Relaxed structures from a DFT study of Ti on S's site in free-standing monolayer 1T-SnS2

They can include metastable forms and reference structures, such as a clean host or a free molecule. Learned potentials proposed many of the starting structures, and made any amorphous part.

A slab (S71Sn36Ti, charge +2), relaxed in r2SCAN+rVV10:
108
Lattice="21.931 0 0 -10.9655 18.9928 0 0 0 19" pbc="T T F"
S 2.057 0.566 7.388
S 4.076 4.491 7.737
Sn 2.424 2.792 8.015
S 19.797 0.923 8.062
S 5.469 1.108 8.19
S 0.331 3.985 8.245
S 7.52 4.295 8.167
S -7.259 16.71 8.176
S 9.138 1.058 8.334
S 5.499 7.44 8.299
S 9.199 7.428 8.328
S 9.143 13.709 8.336
S 12.793 13.675 8.329
S 7.232 16.784 8.282
S -3.659 16.868 8.337
S 10.941 16.943 8.279
S 12.752 1.062 8.389
S 16.332 1.057 8.351
S 11.034 4.236 8.369
S 14.646 4.236 8.426
S 12.836 7.39 8.409
S 16.466 7.391 8.434
S 3.632 10.549 8.408
S 10.992 10.548 8.373
S 14.654 10.528 8.427
S 7.321 10.559 8.365
S -5.453 13.655 8.389
S -1.84 13.689 8.441
S 1.79 13.693 8.418
S 5.451 13.679 8.361
S -0.028 16.872 8.389
S 3.6 16.86 8.365
S 18.334 4.221 8.458
S 1.702 7.405 8.507
S -3.624 10.497 8.504
S -0.028 10.522 8.521
S -1.707 7.282 8.689
Sn 5.675 3.258 9.433
Sn -7.394 18.862 9.446
Sn -0.066 0.158 9.66
Sn 19.918 2.786 9.733
Sn 3.677 6.39 9.723
Sn 7.375 6.377 9.727
Sn 12.755 15.815 9.715
Sn 7.212 18.879 9.699
Sn 9.196 3.171 9.788
Sn 10.993 6.344 9.845
Sn 5.511 9.538 9.842
Sn 9.163 9.52 9.832
Sn 7.321 12.682 9.828
Sn 10.962 12.67 9.822
Sn -5.496 15.81 9.795
Sn 5.448 15.792 9.813
Sn 9.133 15.85 9.761
Sn -3.654 18.984 9.772
Sn -0.021 18.984 9.844
Sn 3.602 18.964 9.84
Sn 16.391 3.111 9.884
Sn 12.79 3.155 9.876
Sn 14.613 6.325 9.912
Sn 18.2 6.335 9.867
Sn -5.489 9.505 9.949
Sn 12.799 9.507 9.874
Sn -3.67 12.676 9.922
Sn -0.011 12.691 9.933
Sn 3.659 12.687 9.868
Sn 14.615 12.665 9.857
Sn -1.846 15.834 9.858
Sn 1.805 15.824 9.858
Sn -1.845 9.551 10.043
Sn 1.871 9.591 9.952
Sn 0.101 6.616 10.339
S 2.868 2.319 10.425
Ti 0.581 3.368 10.419
S 7.199 2.167 11.14
S 5.454 5.155 11.056
S -9.076 17.965 11.063
S -5.606 18.068 11.114
S 1.953 5.238 11.241
S 10.962 14.812 11.238
S 9.118 17.996 11.167
S 18.18 1.981 11.304
S 10.918 2.111 11.317
S 14.577 2.087 11.35
S 9.111 5.277 11.251
S 3.699 8.396 11.307
S 7.31 8.402 11.27
S 10.962 8.439 11.319
S 5.499 11.612 11.318
S 9.139 11.612 11.298
S 12.785 11.624 11.319
S -7.34 14.807 11.251
S -3.699 14.836 11.331
S 3.648 14.781 11.324
S 7.321 14.791 11.269
S 1.791 17.937 11.325
S 5.458 17.904 11.265
S -1.882 17.971 11.3
S -1.194 4.862 11.421
S 16.5 5.232 11.371
S 12.788 5.267 11.352
S -3.634 8.361 11.439
S 14.623 8.426 11.374
S -5.492 11.614 11.384
S -1.853 11.673 11.44
S 1.864 11.665 11.396
S -0.022 14.808 11.358
S 0.049 8.686 11.612

A slab (S71Sn36Ti, charge +2, net moment 2 μB), relaxed in r2SCAN+rVV10:
108
Lattice="21.931 0 0 -10.9655 18.9928 0 0 0 19" pbc="T T F"
S 2.015 0.602 7.56
S 4.017 4.456 7.788
S 19.924 1.017 8.18
S 5.525 1.054 8.176
Sn 2.329 2.825 8.203
S 7.458 4.261 8.193
S -7.259 16.716 8.213
S 9.163 1.049 8.323
S 16.381 1.051 8.346
S 11.003 4.229 8.337
S 14.613 4.232 8.347
S 18.266 4.267 8.289
S 5.5 7.436 8.281
S 9.171 7.425 8.303
S 12.786 7.403 8.334
S 16.374 7.443 8.262
S 10.967 10.578 8.348
S 12.776 13.724 8.345
S -3.631 16.845 8.32
S 7.29 16.847 8.347
S 12.776 1.053 8.373
S 0.242 4.03 8.417
S 1.755 7.37 8.412
S -3.623 10.502 8.403
S -0.005 10.508 8.439
S 3.637 10.55 8.383
S 7.32 10.584 8.352
S 14.618 10.567 8.352
S -5.449 13.662 8.355
S -1.815 13.682 8.397
S 1.816 13.693 8.403
S 5.472 13.711 8.376
S 9.152 13.763 8.375
S 0.004 16.865 8.378
S 3.636 16.865 8.377
S 10.956 17.045 8.432
S -1.744 7.256 8.508
Sn 5.608 3.199 9.499
Sn -7.321 18.865 9.496
Sn 19.896 2.996 9.628
Sn 18.113 6.41 9.645
Sn 3.696 6.378 9.719
Sn 7.356 6.36 9.717
Sn 16.37 3.131 9.811
Sn 9.171 3.165 9.777
Sn 12.772 3.158 9.834
Sn 10.966 6.346 9.801
Sn 14.571 6.34 9.803
Sn 5.508 9.536 9.816
Sn 9.148 9.523 9.808
Sn 12.779 9.519 9.812
Sn 16.421 9.534 9.831
Sn -7.316 12.676 9.823
Sn 7.325 12.695 9.837
Sn 10.962 12.685 9.834
Sn -5.466 15.797 9.789
Sn -1.822 15.818 9.838
Sn 5.471 15.816 9.843
Sn 12.784 15.831 9.788
Sn 7.261 18.938 9.77
Sn -3.63 18.97 9.751
Sn -0.005 18.978 9.835
Sn 3.622 18.972 9.839
Sn 0 0.182 9.936
Sn -1.831 9.514 9.922
Sn 1.855 9.536 9.895
Sn -3.652 12.659 9.861
Sn 0.002 12.666 9.888
Sn 3.664 12.675 9.861
Sn 1.823 15.818 9.859
Sn 9.152 15.876 9.85
Sn 0.08 6.429 10.076
S 3.166 2.264 10.564
Ti 0.788 3.229 10.705
S 5.464 5.176 11.077
S -5.536 18.024 11.135
S 7.212 2.139 11.153
S 9.115 5.278 11.234
S 16.515 5.276 11.229
S 7.308 8.408 11.248
S -8.973 17.945 11.174
S 10.928 2.116 11.294
S 14.592 2.121 11.312
S 18.234 2.087 11.252
S -1.28 4.707 11.333
S 1.957 5.291 11.277
S 12.793 5.283 11.289
S -3.66 8.343 11.284
S 3.69 8.402 11.274
S 10.963 8.442 11.275
S 14.625 8.429 11.272
S -5.482 11.592 11.314
S 5.497 11.608 11.308
S 9.14 11.611 11.296
S 12.797 11.613 11.29
S -7.298 14.777 11.263
S -3.666 14.793 11.302
S -0.01 14.778 11.335
S 3.653 14.773 11.328
S 7.319 14.797 11.308
S 10.984 14.807 11.296
S 1.809 17.941 11.319
S 5.467 17.943 11.291
S -1.855 17.953 11.283
S 9.099 18.005 11.297
S -0.005 8.504 11.44
S -1.843 11.612 11.362
S 1.841 11.611 11.355

A slab (S71Sn36Ti), relaxed in r2SCAN+rVV10:
108
Lattice="21.931 0 0 -10.9655 18.9928 0 0 0 19" pbc="T T F"
S 1.962 0.808 7.68
S -0.146 4.461 7.682
S 3.778 4.292 7.951
S -1.917 7.449 8.119
S -7.3 16.772 8.115
S 5.493 1.063 8.158
S 7.345 4.231 8.205
S 1.838 7.389 8.164
S 5.508 7.412 8.207
S 14.594 10.536 8.231
S -3.67 10.567 8.187
S 0.011 10.575 8.201
S -5.476 13.696 8.185
S -1.808 13.727 8.221
S 12.753 13.701 8.25
S -3.628 16.879 8.196
S 20.04 1.02 8.276
S 9.156 1.061 8.274
S 10.981 4.213 8.314
S 9.144 7.391 8.276
S 12.78 7.37 8.295
S 16.414 7.361 8.25
S 3.668 10.563 8.279
S 7.31 10.569 8.317
S 10.944 10.55 8.295
S 1.858 13.736 8.293
S 0.033 16.898 8.291
S 12.811 1.058 8.353
S 16.449 1.058 8.388
S 14.647 4.201 8.352
S 18.356 4.16 8.384
S 5.493 13.73 8.356
S 9.133 13.75 8.353
S 3.677 16.895 8.365
S 7.313 16.882 8.389
S 10.953 16.983 8.383
Sn 1.679 3.079 8.519
Sn -0.104 6.326 9.465
Sn -7.364 18.905 9.457
Sn 5.483 3.163 9.557
Sn 3.654 6.332 9.559
Sn -1.843 9.507 9.64
Sn -5.48 15.808 9.636
Sn 9.136 3.157 9.742
Sn 7.31 6.331 9.688
Sn 18.258 6.335 9.705
Sn 1.81 9.507 9.686
Sn 5.474 9.499 9.746
Sn 12.785 9.492 9.74
Sn 16.442 9.502 9.679
Sn -3.657 12.66 9.661
Sn 0.003 12.668 9.7
Sn 14.622 12.655 9.678
Sn -1.82 15.827 9.697
Sn 12.788 15.811 9.704
Sn -3.653 18.972 9.68
Sn 10.976 -0.002 9.779
Sn 14.644 0.009 9.849
Sn 18.322 0.028 9.835
Sn 0.036 0.171 9.841
Sn -1.662 3.114 9.845
Sn 12.811 3.163 9.811
Sn 16.504 3.164 9.848
Sn 10.962 6.326 9.764
Sn 14.619 6.324 9.771
Sn 9.132 9.497 9.765
Sn 3.658 12.671 9.783
Sn 7.317 12.679 9.814
Sn 10.958 12.665 9.772
Sn 1.842 15.835 9.788
Sn 5.502 15.844 9.85
Sn 9.164 15.878 9.848
S 3.392 2.065 11.017
S 1.65 5.057 11.02
S -5.525 17.967 11.046
S 7.203 2.122 11.131
Ti 1.222 2.806 11.118
S 5.358 5.204 11.066
S -1.798 5.492 11.145
S 3.611 8.34 11.136
S 0.003 8.389 11.053
S -3.667 8.484 11.129
S -5.477 11.611 11.137
S -1.831 11.598 11.132
S -7.279 14.743 11.127
S -3.664 14.775 11.13
S -8.934 17.86 11.139
S 10.923 2.112 11.246
S 9.076 5.266 11.199
S 16.457 5.317 11.248
S 7.272 8.392 11.201
S 10.95 8.433 11.224
S 14.624 8.459 11.191
S 1.81 11.586 11.19
S 5.463 11.569 11.25
S 12.81 11.602 11.191
S -0.019 14.762 11.194
S 11.007 14.762 11.247
S -1.855 17.934 11.186
S 14.617 2.131 11.303
S 18.312 2.118 11.32
S 12.771 5.288 11.252
S 9.138 11.583 11.253
S 3.645 14.76 11.274
S 7.327 14.761 11.304
S 1.811 17.936 11.272
S 5.499 17.948 11.31
S 9.164 17.968 11.319

A slab (S71Sn36Ti, net moment 2 μB), relaxed in r2SCAN+rVV10:
108
Lattice="21.931 0 0 -10.9655 18.9928 0 0 0 19" pbc="T T F"
S 19.871 1.093 7.709
S 2.131 1.07 7.794
S 10.977 16.718 7.971
S 16.374 1.079 8.117
S 5.576 1.086 8.22
S 12.772 1.06 8.216
S 0.035 4.268 8.165
S 14.582 4.253 8.204
S 18.237 4.259 8.15
S 9.129 13.698 8.231
S 12.804 13.706 8.243
S -7.28 16.866 8.228
S 3.642 16.862 8.211
S 7.302 16.859 8.16
S 9.155 1.057 8.254
S 7.287 4.238 8.308
S 10.942 4.238 8.259
S -1.823 7.392 8.28
S 1.841 7.365 8.333
S 9.113 7.392 8.305
S 12.774 7.406 8.27
S 16.441 7.403 8.263
S -3.653 10.548 8.297
S 0.009 10.534 8.307
S 3.651 10.528 8.32
S 7.292 10.536 8.305
S 10.954 10.55 8.275
S 14.619 10.56 8.288
S -5.473 13.709 8.283
S -1.819 13.696 8.283
S 1.829 13.691 8.278
S 5.477 13.699 8.264
S -3.63 16.869 8.253
S 0.004 16.87 8.251
S 3.544 4.143 8.437
S 5.448 7.349 8.355
Sn 0.04 0.114 8.611
Sn 20.106 3.148 9.445
Sn 18.239 0.036 9.489
Sn 3.712 0.052 9.585
Sn 16.422 3.183 9.613
Sn -9.128 15.845 9.645
Sn 9.147 15.848 9.616
Sn 10.969 -0.002 9.709
Sn 14.605 0 9.65
Sn 9.137 3.165 9.738
Sn 12.782 3.171 9.692
Sn -3.651 6.326 9.71
Sn -0.002 6.284 9.746
Sn 10.954 6.34 9.744
Sn 14.611 6.343 9.712
Sn 12.787 9.507 9.745
Sn -7.306 12.674 9.748
Sn 7.304 12.667 9.737
Sn 10.965 12.67 9.706
Sn -5.457 15.829 9.732
Sn -1.817 15.819 9.728
Sn 1.827 15.819 9.712
Sn 5.47 15.831 9.687
Sn -3.63 18.99 9.723
Sn 5.479 3.16 9.782
Sn 3.615 6.267 9.846
Sn 7.294 6.326 9.796
Sn -5.484 9.497 9.753
Sn -1.825 9.48 9.765
Sn 1.82 9.467 9.794
Sn 5.466 9.474 9.793
Sn 9.128 9.5 9.761
Sn 0.003 12.646 9.758
Sn 3.651 12.649 9.757
Sn -3.647 12.655 9.758
Sn 1.669 2.999 9.909
S 18.298 2.074 11.005
S 9.166 18.09 11.021
S 14.645 2.114 11.116
S -1.845 5.174 11.126
S 16.447 5.245 11.142
S 7.338 14.837 11.143
S 10.963 14.861 11.112
S -5.486 17.937 11.143
S 5.516 17.981 11.07
S -9.172 18.076 11.074
Ti 0.008 0.587 11.23
S 3.786 1.982 11.232
S 7.356 2.098 11.207
S 10.993 2.108 11.18
S 9.153 5.272 11.224
S 12.8 5.272 11.179
S -3.668 8.414 11.213
S -0.025 8.41 11.232
S 14.612 8.44 11.206
S 10.967 8.454 11.217
S -5.491 11.614 11.222
S -1.829 11.598 11.228
S 1.828 11.605 11.235
S 5.491 11.627 11.227
S 9.148 11.647 11.202
S 12.777 11.638 11.201
S -7.337 14.815 11.179
S -3.645 14.77 11.209
S 0.011 14.774 11.2
S 3.667 14.791 11.184
S -1.808 17.932 11.189
S 1.849 17.945 11.158
S 1.759 5.26 11.291
S 5.492 5.253 11.282
S 3.647 8.43 11.272
S 7.317 8.453 11.252

A slab (S71Sn36Ti, net moment 2 μB), relaxed in r2SCAN+rVV10:
108
Lattice="21.931 0 0 -10.9655 18.9928 0 0 0 19" pbc="T T F"
S 2.049 0.604 7.476
S 4.065 4.572 7.855
S 19.769 0.927 8.103
Sn 2.382 2.871 8.133
S -7.264 16.689 8.221
S 5.486 1.029 8.264
S 0.3 4.044 8.298
S 7.23 16.784 8.338
S 10.935 16.915 8.316
S 16.317 1.049 8.423
S 9.137 1.074 8.444
S 7.46 4.275 8.388
S 5.543 7.463 8.391
S 3.663 10.569 8.427
S 7.339 10.568 8.433
S -5.454 13.654 8.426
S 1.803 13.714 8.44
S 5.462 13.687 8.409
S 9.15 13.704 8.395
S 12.795 13.652 8.381
S -3.655 16.871 8.402
S -0.025 16.889 8.447
S 3.599 16.868 8.424
S 12.74 1.062 8.478
S 11.003 4.229 8.501
S 14.628 4.224 8.521
S 18.282 4.21 8.509
S 1.762 7.413 8.479
S 9.196 7.402 8.457
S 12.847 7.367 8.517
S -3.635 10.506 8.508
S 11 10.53 8.453
S 14.662 10.498 8.489
S -0.01 10.552 8.49
S -1.84 13.703 8.46
S -1.754 7.342 8.587
S 16.529 7.326 8.574
Sn -7.384 18.874 9.466
Sn -0.044 0.166 9.671
Sn 5.566 3.227 9.725
Sn 19.92 2.807 9.757
Sn 3.687 6.364 9.782
Sn -5.497 15.813 9.846
Sn 12.767 15.813 9.756
Sn 9.142 15.853 9.812
Sn 7.221 18.887 9.76
Sn 7.278 0.011 9.857
Sn 10.926 -0.002 9.929
Sn 9.153 3.172 9.945
Sn 7.353 6.367 9.882
Sn 5.517 9.528 9.9
Sn 9.169 9.512 9.92
Sn 1.876 9.574 9.931
Sn -7.3 12.644 9.9
Sn -3.664 12.665 9.939
Sn -0.006 12.685 9.929
Sn 3.66 12.681 9.894
Sn 7.33 12.678 9.883
Sn 10.974 12.663 9.881
Sn -1.853 15.837 9.903
Sn 1.801 15.827 9.902
Sn 5.452 15.794 9.866
Sn 3.599 18.968 9.914
Sn 16.394 3.112 9.962
Sn 12.779 3.156 9.98
Sn 10.995 6.335 9.969
Sn 14.661 6.314 10.012
Sn -5.453 9.456 9.995
Sn -1.829 9.539 9.995
Sn 12.817 9.488 9.954
Sn -3.566 6.245 10.062
Sn 0.052 6.586 10.176
S 2.821 2.302 10.516
Ti 0.543 3.422 10.566
S -9.055 17.95 11.094
S -5.62 18.028 11.188
S 9.115 17.975 11.212
S 7.282 2.104 11.34
S 1.849 5.334 11.349
S 5.452 5.323 11.27
S 3.681 8.426 11.334
S -7.332 14.779 11.294
S 7.326 14.784 11.319
S 10.976 14.806 11.287
S 5.459 17.891 11.324
S 18.168 1.963 11.357
S 10.93 2.101 11.425
S 14.579 2.074 11.432
S 9.127 5.294 11.402
S 7.33 8.451 11.37
S 10.984 8.452 11.417
S -5.47 11.598 11.411
S 5.496 11.621 11.361
S 9.156 11.628 11.365
S 12.802 11.62 11.377
S -1.836 11.655 11.426
S 1.856 11.659 11.392
S -3.698 14.806 11.368
S -0.02 14.786 11.384
S 3.645 14.77 11.362
S -1.886 17.946 11.367
S 1.789 17.921 11.391
S -1.527 5.209 11.465
S 16.498 5.205 11.476
S 12.81 5.27 11.456
S -3.588 8.399 11.478
S 14.644 8.431 11.458
S 0.048 8.648 11.524

A slab (S71Sn36Ti, charge +1, net moment 1 μB), relaxed in r2SCAN+rVV10:
108
Lattice="21.931 0 0 -10.9655 18.9928 0 0 0 19" pbc="T T F"
S 2.081 0.609 7.465
S 4.076 4.496 7.833
Sn 2.333 2.863 8.117
S 19.791 0.924 8.161
S 5.51 1.087 8.246
S -7.26 16.706 8.229
S 0.286 4.058 8.321
S 7.472 4.274 8.31
S 9.14 1.067 8.433
S 5.516 7.442 8.386
S 9.199 7.411 8.443
S -5.456 13.654 8.431
S 5.466 13.688 8.443
S 9.15 13.71 8.431
S 12.794 13.665 8.405
S 7.237 16.788 8.382
S -3.65 16.867 8.392
S 10.944 16.943 8.367
S 16.324 1.05 8.452
S 12.745 1.064 8.493
S 11.011 4.229 8.487
S 14.628 4.224 8.533
S 18.292 4.206 8.534
S 1.756 7.41 8.482
S 12.846 7.371 8.521
S -3.638 10.506 8.517
S 10.997 10.534 8.472
S 14.659 10.501 8.501
S -0.009 10.551 8.503
S 3.659 10.563 8.45
S 7.338 10.56 8.455
S -1.836 13.703 8.469
S 1.809 13.713 8.465
S -0.022 16.885 8.462
S 3.607 16.868 8.455
S -1.756 7.343 8.599
S 16.526 7.33 8.582
Sn -7.38 18.886 9.48
Sn 5.577 3.227 9.568
Sn -0.056 0.168 9.75
Sn 19.916 2.814 9.809
Sn 3.663 6.386 9.787
Sn 7.357 6.363 9.838
Sn -5.495 15.807 9.84
Sn 12.771 15.819 9.786
Sn 7.218 18.892 9.802
Sn -3.665 18.985 9.839
Sn 9.159 3.171 9.906
Sn 5.512 9.532 9.913
Sn 9.167 9.51 9.931
Sn 1.867 9.584 9.949
Sn -7.301 12.644 9.914
Sn -3.664 12.665 9.946
Sn -0.006 12.687 9.946
Sn 3.662 12.685 9.926
Sn 7.329 12.681 9.917
Sn 10.974 12.665 9.909
Sn -1.846 15.831 9.909
Sn 1.807 15.826 9.928
Sn 5.455 15.795 9.905
Sn 9.143 15.856 9.856
Sn -0.027 18.986 9.939
Sn 3.603 18.968 9.941
Sn 16.389 3.115 9.984
Sn 12.779 3.156 9.987
Sn 10.998 6.336 9.959
Sn 14.657 6.316 10.021
Sn -5.457 9.459 10.006
Sn -1.834 9.543 10.006
Sn 12.816 9.491 9.967
Sn -3.579 6.251 10.068
Sn 0.044 6.592 10.189
S 2.967 2.331 10.491
Ti 0.564 3.416 10.588
S -9.032 17.961 11.125
S 7.162 2.15 11.244
S 5.413 5.177 11.165
S -5.606 18.05 11.167
S 1.862 5.335 11.348
S 3.683 8.414 11.347
S -7.322 14.789 11.306
S 10.981 14.811 11.32
S 9.122 17.986 11.264
S 18.163 1.972 11.395
S 10.898 2.104 11.422
S 9.098 5.277 11.368
S 7.306 8.409 11.364
S 10.969 8.439 11.421
S -5.47 11.6 11.421
S 5.495 11.61 11.388
S 9.148 11.612 11.389
S 12.802 11.62 11.396
S -1.838 11.657 11.438
S 1.856 11.654 11.416
S -3.695 14.819 11.369
S -0.024 14.791 11.402
S 3.645 14.771 11.396
S 7.328 14.785 11.36
S 1.785 17.925 11.413
S 5.458 17.895 11.361
S -1.891 17.956 11.37
S 14.565 2.079 11.451
S -1.505 5.198 11.478
S 16.493 5.21 11.49
S 12.792 5.266 11.458
S -3.587 8.396 11.49
S 14.639 8.43 11.468
S 0.054 8.649 11.535

A slab (S71Sn36Ti, charge +1, net moment 3 μB), relaxed in r2SCAN+rVV10:
108
Lattice="21.931 0 0 -10.9655 18.9928 0 0 0 19" pbc="T T F"
S 1.84 0.91 7.784
S 3.828 4.328 7.847
S -0.149 4.424 7.762
S 20.056 1.04 8.136
S 5.479 1.057 8.121
S 1.826 7.41 8.15
S -7.32 16.831 8.119
S 9.146 1.058 8.222
S 7.352 4.233 8.153
S -1.897 7.437 8.161
S 5.515 7.422 8.16
S 9.161 7.391 8.224
S 10.965 10.536 8.248
S 14.617 10.532 8.236
S -3.671 10.565 8.219
S -0.005 10.574 8.208
S 3.662 10.563 8.239
S -5.489 13.706 8.203
S -1.828 13.726 8.223
S 12.782 13.68 8.2
S 10.954 16.846 8.151
S -3.651 16.884 8.192
S 0.01 16.892 8.246
S 12.81 1.06 8.273
S 16.459 1.067 8.284
S 10.994 4.217 8.251
S 14.67 4.21 8.295
S 12.806 7.372 8.262
S 16.449 7.359 8.257
S 7.315 10.557 8.255
S 1.837 13.729 8.251
S 5.488 13.718 8.273
S 9.132 13.707 8.25
S 3.663 16.892 8.273
S 7.307 16.878 8.26
S 18.404 4.152 8.362
Sn 1.789 3.24 8.552
Sn 5.502 3.172 9.522
Sn -0.074 6.367 9.527
Sn 3.667 6.368 9.531
Sn -7.316 18.941 9.506
Sn 10.94 18.991 9.478
Sn 7.325 6.338 9.637
Sn -5.479 15.814 9.643
Sn 12.78 15.793 9.616
Sn 10.976 0.001 9.717
Sn 18.29 0.009 9.716
Sn 9.152 3.161 9.682
Sn 12.822 3.162 9.74
Sn 10.977 6.325 9.714
Sn 14.634 6.319 9.744
Sn 18.279 6.318 9.719
Sn -5.481 9.491 9.703
Sn -1.84 9.518 9.674
Sn 1.815 9.523 9.674
Sn 5.482 9.507 9.7
Sn 9.141 9.491 9.714
Sn 12.796 9.484 9.718
Sn 10.961 12.646 9.704
Sn 14.62 12.649 9.682
Sn -3.659 12.665 9.685
Sn -0.002 12.674 9.695
Sn 3.654 12.672 9.727
Sn 7.311 12.661 9.736
Sn -1.824 15.829 9.688
Sn 1.833 15.835 9.727
Sn 5.484 15.831 9.741
Sn 9.131 15.822 9.7
Sn -3.647 18.98 9.656
Sn 14.637 0.003 9.751
Sn -1.628 3.077 9.829
Sn 16.512 3.16 9.779
S 3.423 2.111 10.87
S 1.717 5.071 10.882
S 5.381 5.221 11.012
S -9.151 18.02 11.008
S 7.218 2.119 11.087
S 9.091 5.263 11.145
S 0.014 8.416 11.087
S 3.626 8.368 11.11
S -7.328 14.807 11.112
S -3.672 14.788 11.14
S 10.985 14.793 11.141
S -5.535 17.963 11.064
S 9.215 17.982 11.122
S 10.94 2.11 11.18
S 14.638 2.108 11.22
S 18.335 2.067 11.232
Ti 1.154 2.771 11.238
S 12.785 5.271 11.202
S 16.474 5.283 11.222
S -1.757 5.388 11.151
S 7.284 8.401 11.151
S 10.955 8.43 11.183
S 14.626 8.446 11.188
S -3.647 8.46 11.158
S -5.488 11.624 11.158
S -1.829 11.613 11.154
S 1.822 11.6 11.169
S 5.473 11.586 11.193
S 9.14 11.596 11.188
S 12.796 11.613 11.167
S -0.011 14.776 11.172
S 3.655 14.77 11.201
S 7.329 14.777 11.199
S -1.854 17.946 11.155
S 1.823 17.939 11.199
S 5.509 17.934 11.202

A slab (S71Sn36Ti, charge +2, net moment 2 μB), relaxed in HSE06:
108
Lattice="21.9573 0 0 -10.9787 19.0156 0 0 0 19" pbc="T T F"
S 2.078 0.577 7.564
S 4.022 4.445 7.814
S 5.566 1.041 8.175
Sn 2.362 2.791 8.219
S 7.477 4.272 8.199
S 16.355 7.48 8.249
S -7.261 16.707 8.235
S 9.191 1.046 8.325
S 19.965 1.059 8.259
S 11.013 4.239 8.349
S 18.223 4.307 8.25
S 5.492 7.436 8.32
S 9.174 7.442 8.325
S 12.783 7.424 8.348
S -3.62 16.848 8.325
S 12.798 1.054 8.384
S 16.403 1.052 8.37
S 14.61 4.244 8.355
S -3.622 10.501 8.422
S 3.64 10.557 8.414
S 7.326 10.602 8.385
S 10.972 10.603 8.381
S 14.622 10.593 8.372
S -5.45 13.664 8.373
S -1.808 13.682 8.411
S 1.825 13.699 8.424
S 5.486 13.734 8.41
S 9.165 13.795 8.425
S 12.785 13.751 8.388
S 0.017 16.875 8.385
S 3.651 16.882 8.4
S 7.315 16.886 8.399
S 0.284 3.969 8.511
S 1.762 7.363 8.454
S -0.005 10.499 8.468
S 10.974 17.093 8.52
S -1.743 7.215 8.557
Sn 5.634 3.194 9.482
Sn -7.298 18.867 9.481
Sn 19.849 3.072 9.574
Sn 18.086 6.451 9.605
Sn 7.361 6.367 9.723
Sn -3.616 18.983 9.732
Sn 16.357 3.138 9.803
Sn 9.183 3.166 9.769
Sn 12.774 3.164 9.832
Sn 3.697 6.377 9.766
Sn 10.967 6.357 9.804
Sn 14.564 6.357 9.794
Sn 5.511 9.545 9.831
Sn 9.153 9.538 9.823
Sn 12.783 9.539 9.822
Sn 16.429 9.561 9.829
Sn -7.323 12.694 9.836
Sn -9.143 15.846 9.829
Sn -5.456 15.803 9.788
Sn -1.813 15.827 9.827
Sn 0.002 18.996 9.824
Sn 3.625 18.993 9.84
Sn 7.273 18.978 9.809
Sn -1.832 9.51 9.938
Sn 1.855 9.532 9.912
Sn -3.648 12.665 9.861
Sn 0.006 12.669 9.893
Sn 3.669 12.685 9.872
Sn 7.332 12.714 9.859
Sn 10.973 12.706 9.863
Sn 1.83 15.83 9.858
Sn 5.482 15.84 9.863
Sn 9.164 15.901 9.901
Sn 0.03 0.161 10.054
Sn 0.102 6.385 10.102
S 3.257 2.231 10.542
Ti 0.9 3.178 10.832
S 7.238 2.133 11.125
S 5.486 5.163 11.066
S -5.512 18.031 11.109
S 18.24 2.126 11.229
S 9.126 5.281 11.218
S 16.528 5.296 11.19
S 7.316 8.417 11.244
S -8.918 17.944 11.198
S 10.941 2.116 11.273
S 14.596 2.131 11.297
S -1.234 4.567 11.323
S 1.979 5.331 11.338
S 12.801 5.293 11.272
S -3.691 8.357 11.26
S 3.699 8.421 11.284
S 14.637 8.44 11.254
S 10.972 8.453 11.268
S -5.486 11.606 11.305
S 1.838 11.616 11.349
S 5.501 11.622 11.308
S 9.148 11.627 11.302
S 12.814 11.627 11.292
S -7.283 14.782 11.266
S -3.655 14.801 11.284
S -0.006 14.79 11.317
S 3.655 14.79 11.321
S 7.32 14.814 11.321
S 11.004 14.824 11.32
S -1.844 17.967 11.256
S 1.812 17.961 11.301
S 5.465 17.974 11.294
S 9.09 18.024 11.344
S -0.02 8.484 11.436
S -1.844 11.616 11.351
